Relaxed structures from a DFT study of the reaction N-H* + SiH2Cl2 → N-SiH2Cl* + HCl (first ligand exchange) on AlN(10-10), with one NH2 on each top Al and one H on each top N

They can include metastable forms and reference structures, such as a clean host or a free molecule. Learned potentials proposed many of the starting structures, and made any amorphous part.

A slab (Al48ClH37N60Si), relaxed in r2SCAN+rVV10 with the first 72 atoms held:
147
Lattice="10.556 0 0 -4.6852 8.7729 0 0 0 30" pbc="T T F"
H 1.182 0.505 6
H 3.919 1.971 6
H 6.657 3.428 6
H -1.161 4.895 6
H 1.577 6.352 6
H 4.315 7.818 6
H 2.739 0.37 6.476
H 5.476 1.83 6.475
H 8.215 3.294 6.476
H 0.396 4.754 6.475
H 3.135 6.218 6.476
H 5.872 7.679 6.476
N 1.778 0.233 6.77
N 4.515 1.695 6.77
N 7.253 3.156 6.771
N -0.566 4.62 6.77
N 2.173 6.081 6.771
N 4.91 7.544 6.77
H 8.093 1.277 7.665
H 0.274 2.738 7.665
H 3.012 4.201 7.665
H 5.75 5.662 7.665
H -2.068 7.125 7.665
H 0.67 8.586 7.665
Al 1.391 0.721 8.49
Al 4.128 2.183 8.49
Al 6.866 3.645 8.49
Al -0.952 5.107 8.49
Al 1.786 6.569 8.49
Al 4.524 8.031 8.49
N 8.298 0.921 8.607
N 0.48 2.384 8.607
N 3.218 3.846 8.607
N 5.956 5.308 8.607
N -1.863 6.77 8.607
N 0.875 8.232 8.607
N 3.023 0.95 9.423
N 5.761 2.412 9.423
N -2.057 3.875 9.423
N 0.681 5.337 9.423
N 3.418 6.799 9.423
N -4.4 8.261 9.423
Al 6.633 0.752 9.457
Al 9.371 2.214 9.457
Al 1.553 3.676 9.457
Al 4.29 5.138 9.457
Al 7.028 6.6 9.457
Al -0.79 8.062 9.457
Al 0.003 0.001 11.213
N 6.924 0.212 11.232
Al 2.741 1.463 11.213
N -0.894 1.674 11.232
Al 5.479 2.925 11.213
N 1.843 3.136 11.232
Al -2.339 4.387 11.213
N 4.581 4.598 11.232
Al 0.398 5.849 11.213
N -3.237 6.06 11.232
Al 3.136 7.311 11.213
N -0.499 7.522 11.232
Al 5.278 0.001 12.131
N 1.648 0.213 12.116
Al 8.016 1.463 12.131
N 4.386 1.676 12.116
Al 0.198 2.925 12.131
N 7.124 3.138 12.116
Al 2.936 4.387 12.131
N -0.694 4.6 12.116
Al 5.673 5.849 12.131
N 2.043 6.062 12.116
Al -2.145 7.311 12.131
N 4.781 7.524 12.116
Al 1.369 0.73 13.907
N 8.294 0.943 13.92
Al 4.106 2.194 13.903
N 0.474 2.405 13.922
Al 6.848 3.658 13.904
N 3.211 3.869 13.918
Al -0.972 5.119 13.904
N 5.955 5.333 13.92
Al 1.765 6.58 13.907
N -1.864 6.794 13.922
Al 4.504 8.043 13.906
N 0.868 8.251 13.919
Al 6.646 0.728 14.812
N 3.018 0.94 14.804
Al 9.385 2.189 14.828
N 5.754 2.402 14.793
Al 1.565 3.656 14.822
N -2.059 3.867 14.802
Al 4.305 5.122 14.815
N 0.671 5.332 14.811
Al -3.509 6.585 14.826
N 3.41 6.795 14.806
Al -0.772 8.04 14.828
N -4.409 8.256 14.807
Al 10.541 0.014 16.591
N 6.915 0.203 16.602
Al 2.72 1.483 16.577
N 9.643 1.666 16.625
Al 5.46 2.958 16.56
N 1.84 3.139 16.608
Al -2.351 4.414 16.572
N 4.583 4.607 16.595
Al 0.384 5.866 16.588
N -3.212 6.071 16.612
Al 3.132 7.328 16.587
N -0.482 7.528 16.633
N 1.66 0.184 17.423
N 4.392 1.667 17.417
N 7.123 3.139 17.39
N -0.682 4.566 17.435
N 2.045 6.034 17.424
N 4.796 7.49 17.431
Al 5.292 0.014 17.525
Al 7.983 1.458 17.53
Al 0.214 2.873 17.55
Al 2.96 4.361 17.531
Al 5.703 5.82 17.543
Al -2.126 7.303 17.567
H 1.45 0.585 18.349
H 4.154 2.065 18.34
H 6.901 3.442 18.349
H -0.84 4.816 18.412
H 1.972 6.319 18.405
H 4.701 7.789 18.411
N 3.327 3.843 19.238
N 7.977 1.054 19.292
N 0.531 2.364 19.253
N 6.018 5.282 19.257
N -1.781 7.053 19.344
N 0.955 8.559 19.402
H 4.265 4.07 19.563
H 6.961 5.491 19.569
H 1.413 2.565 19.702
H 2.906 7.057 19.73
H 5.266 0.637 19.826
H 8.698 1.529 19.823
H 0.039 1.69 19.824
H -1.417 6.227 19.8
H 0.315 7.839 19.751
H 2.699 4.03 20.009
H 5.434 5.719 19.967
H -2.435 7.468 20
Si 2.769 8.466 20.191
Cl 5.015 8.154 20.99
H 2.289 8.629 21.576

A slab (Al48ClH37N60Si), relaxed in r2SCAN+rVV10 with the first 72 atoms held:
147
Lattice="10.556 0 0 -4.6852 8.7729 0 0 0 30" pbc="T T F"
H 1.182 0.505 6
H 3.92 1.971 6
H 6.657 3.428 6
H -1.161 4.895 6
H 1.577 6.352 6
H 4.315 7.818 6
H 2.739 0.37 6.476
H 5.476 1.83 6.475
H 8.215 3.294 6.476
H 0.396 4.754 6.476
H 3.135 6.218 6.476
H 5.872 7.679 6.476
N 1.778 0.233 6.77
N 4.515 1.695 6.77
N 7.253 3.156 6.77
N -0.566 4.62 6.77
N 2.173 6.081 6.771
N 4.91 7.544 6.77
H 8.093 1.277 7.665
H 0.274 2.738 7.665
H 3.012 4.201 7.665
H 5.75 5.662 7.665
H -2.068 7.125 7.665
H 0.67 8.586 7.665
Al 1.391 0.721 8.49
Al 4.128 2.183 8.49
Al 6.866 3.645 8.49
Al -0.952 5.107 8.49
Al 1.786 6.569 8.49
Al 4.524 8.031 8.49
N 8.298 0.921 8.608
N 0.48 2.384 8.607
N 3.218 3.846 8.607
N 5.956 5.308 8.607
N -1.863 6.77 8.607
N 0.875 8.232 8.607
N 3.023 0.95 9.423
N 5.761 2.412 9.423
N -2.057 3.875 9.423
N 0.681 5.337 9.423
N 3.418 6.799 9.423
N -4.4 8.261 9.423
Al 6.633 0.752 9.457
Al 9.371 2.214 9.457
Al 1.553 3.676 9.457
Al 4.29 5.138 9.457
Al 7.028 6.6 9.457
Al -0.79 8.062 9.457
Al 0.003 0.001 11.213
N 6.924 0.212 11.232
Al 2.741 1.463 11.213
N -0.894 1.674 11.232
Al 5.479 2.925 11.213
N 1.844 3.136 11.232
Al -2.339 4.387 11.213
N 4.581 4.598 11.232
Al 0.398 5.849 11.213
N -3.237 6.06 11.232
Al 3.136 7.311 11.213
N -0.499 7.522 11.232
Al 5.278 0.001 12.131
N 1.648 0.214 12.116
Al 8.016 1.463 12.131
N 4.386 1.676 12.116
Al 0.198 2.925 12.131
N 7.124 3.138 12.116
Al 2.936 4.387 12.131
N -0.694 4.6 12.116
Al 5.673 5.849 12.131
N 2.043 6.062 12.116
Al -2.145 7.311 12.131
N 4.781 7.524 12.116
Al 1.368 0.731 13.905
N 8.298 0.944 13.917
Al 4.105 2.192 13.905
N 0.473 2.405 13.922
Al 6.848 3.659 13.904
N 3.212 3.867 13.92
Al -0.973 5.12 13.907
N 5.955 5.334 13.92
Al 1.763 6.579 13.906
N -1.864 6.794 13.921
Al 4.503 8.041 13.907
N 0.871 8.253 13.918
Al 6.652 0.729 14.809
N 3.013 0.939 14.801
Al -1.171 2.193 14.825
N 5.758 2.402 14.795
Al 1.564 3.657 14.823
N -2.063 3.868 14.81
Al 4.306 5.119 14.816
N 0.67 5.332 14.81
Al -3.507 6.584 14.828
N 3.409 6.791 14.806
Al -0.771 8.041 14.828
N -4.409 8.257 14.809
Al -0.007 0.023 16.586
N 6.94 0.21 16.596
Al 2.713 1.486 16.573
N 9.65 1.675 16.627
Al 5.463 2.953 16.563
N 1.832 3.136 16.607
Al -2.354 4.415 16.585
N 4.593 4.605 16.598
Al 0.39 5.869 16.591
N -3.216 6.076 16.617
Al 3.118 7.314 16.586
N -0.475 7.534 16.623
N 1.653 0.193 17.436
N 4.379 1.673 17.386
N 7.13 3.113 17.43
N -0.692 4.582 17.441
N 2.054 6.02 17.433
N 4.794 7.501 17.416
Al 5.306 0.025 17.528
Al 8.005 1.448 17.514
Al 2.965 4.35 17.545
Al 5.7 5.823 17.537
Al 0.211 2.908 17.554
Al -2.105 7.31 17.568
H 6.884 3.524 18.347
H 1.45 0.55 18.38
H 4.2 1.964 18.353
H -0.869 4.897 18.4
H 1.877 6.272 18.415
H 4.626 7.726 18.399
N 6.091 5.295 19.236
N 0.477 2.363 19.28
N 3.26 3.841 19.264
N -1.782 6.928 19.312
N 1.011 8.636 19.289
N 8.133 1.002 19.383
H 1.429 2.541 19.599
H 4.21 3.764 19.603
H 6.985 5.619 19.595
H 9.116 0.954 19.668
H -0.912 6.609 19.725
H 3.476 7.311 19.711
H 0.201 8.289 19.795
H 7.768 1.807 19.892
H -0.114 2.733 20.016
H 2.725 4.307 19.993
H 5.408 5.358 19.979
H -2.339 7.316 20.061
Si 2.417 8.249 20.171
Cl 1.35 6.218 20.948
H 2.575 8.722 21.56

A slab (Al48ClH37N60Si), relaxed in r2SCAN+rVV10 with the first 72 atoms held:
147
Lattice="10.556 0 0 -4.6852 8.7729 0 0 0 30" pbc="T T F"
H 1.182 0.505 6
H 3.919 1.971 6
H 6.657 3.428 6
H -1.161 4.895 6
H 1.577 6.352 6
H 4.315 7.818 6
H 2.739 0.37 6.476
H 5.476 1.83 6.475
H 8.215 3.294 6.476
H 0.396 4.754 6.475
H 3.135 6.218 6.476
H 5.872 7.679 6.476
N 1.778 0.233 6.77
N 4.515 1.695 6.77
N 7.253 3.156 6.771
N -0.566 4.62 6.77
N 2.173 6.081 6.771
N 4.91 7.544 6.77
H 8.093 1.277 7.665
H 0.274 2.738 7.665
H 3.012 4.201 7.665
H 5.75 5.662 7.665
H -2.068 7.125 7.665
H 0.67 8.586 7.665
Al 1.391 0.721 8.49
Al 4.128 2.183 8.49
Al 6.866 3.645 8.49
Al -0.952 5.107 8.49
Al 1.786 6.569 8.49
Al 4.524 8.031 8.49
N 8.298 0.921 8.607
N 0.48 2.384 8.607
N 3.218 3.846 8.607
N 5.956 5.308 8.607
N -1.863 6.77 8.607
N 0.875 8.232 8.607
N 3.023 0.95 9.423
N 5.761 2.412 9.423
N -2.057 3.875 9.423
N 0.681 5.337 9.423
N 3.418 6.799 9.423
N -4.4 8.261 9.423
Al 6.633 0.752 9.457
Al 9.371 2.214 9.457
Al 1.553 3.676 9.457
Al 4.29 5.138 9.457
Al 7.028 6.6 9.457
Al -0.79 8.062 9.457
Al 0.003 0.001 11.213
N 6.924 0.212 11.232
Al 2.741 1.463 11.213
N -0.894 1.674 11.232
Al 5.479 2.925 11.213
N 1.843 3.136 11.232
Al -2.339 4.387 11.213
N 4.581 4.598 11.232
Al 0.398 5.849 11.213
N -3.237 6.06 11.232
Al 3.136 7.311 11.213
N -0.499 7.522 11.232
Al 5.278 0.001 12.131
N 1.648 0.213 12.116
Al 8.016 1.463 12.131
N 4.386 1.676 12.116
Al 0.198 2.925 12.131
N 7.124 3.138 12.116
Al 2.936 4.387 12.131
N -0.694 4.6 12.116
Al 5.673 5.849 12.131
N 2.043 6.062 12.116
Al -2.145 7.311 12.131
N 4.781 7.524 12.116
Al 1.368 0.73 13.905
N 8.296 0.943 13.918
Al 4.105 2.194 13.904
N 0.474 2.406 13.922
Al 6.848 3.658 13.903
N 3.211 3.868 13.919
Al -0.973 5.118 13.907
N 5.956 5.334 13.92
Al 1.765 6.58 13.906
N -1.863 6.794 13.923
Al 4.504 8.042 13.906
N 0.868 8.252 13.917
Al 6.648 0.73 14.809
N 3.015 0.939 14.802
Al 9.384 2.19 14.828
N 5.756 2.404 14.793
Al 1.566 3.656 14.822
N -2.062 3.867 14.806
Al 4.307 5.121 14.816
N 0.671 5.333 14.813
Al -3.508 6.583 14.828
N 3.409 6.792 14.802
Al -0.771 8.04 14.827
N -4.408 8.256 14.808
Al 10.54 0.017 16.589
N 6.915 0.206 16.593
Al 2.716 1.483 16.573
N 9.651 1.675 16.624
Al 5.466 2.956 16.562
N 1.841 3.139 16.61
Al 8.196 4.405 16.579
N 4.589 4.605 16.596
Al 0.387 5.871 16.589
N -3.211 6.069 16.615
Al 3.129 7.327 16.581
N -0.48 7.533 16.634
N 1.653 0.192 17.433
N 4.385 1.671 17.403
N 7.128 3.113 17.42
N -0.693 4.579 17.431
N 2.049 6.035 17.43
N 4.797 7.484 17.417
Al 5.293 0.026 17.517
Al 8.003 1.432 17.543
Al 0.214 2.9 17.544
Al 2.964 4.359 17.537
Al 5.704 5.823 17.544
Al -2.122 7.308 17.567
H 4.148 2.064 18.327
H 1.434 0.56 18.369
H 6.902 3.452 18.367
H -0.844 4.838 18.406
H 1.978 6.325 18.412
H 4.656 7.803 18.384
N 3.357 3.825 19.236
N 8.173 0.87 19.259
N 0.549 2.447 19.262
N 6.045 5.286 19.253
N -1.761 7.084 19.344
N 0.98 8.678 19.395
H 9.107 1.029 19.624
H 1.489 2.498 19.633
H 4.298 4.052 19.551
H 6.988 5.512 19.557
H 5.35 0.798 19.778
H -1.315 6.302 19.803
H 0.308 8.017 19.795
H 2.71 6.99 19.859
H -0.095 2.418 20.039
H 2.736 4.031 20.007
H 5.456 5.695 19.976
H -2.425 7.463 20.011
Si 2.766 8.434 20.246
Cl 4.849 7.921 21.182
H 2.218 8.747 21.582
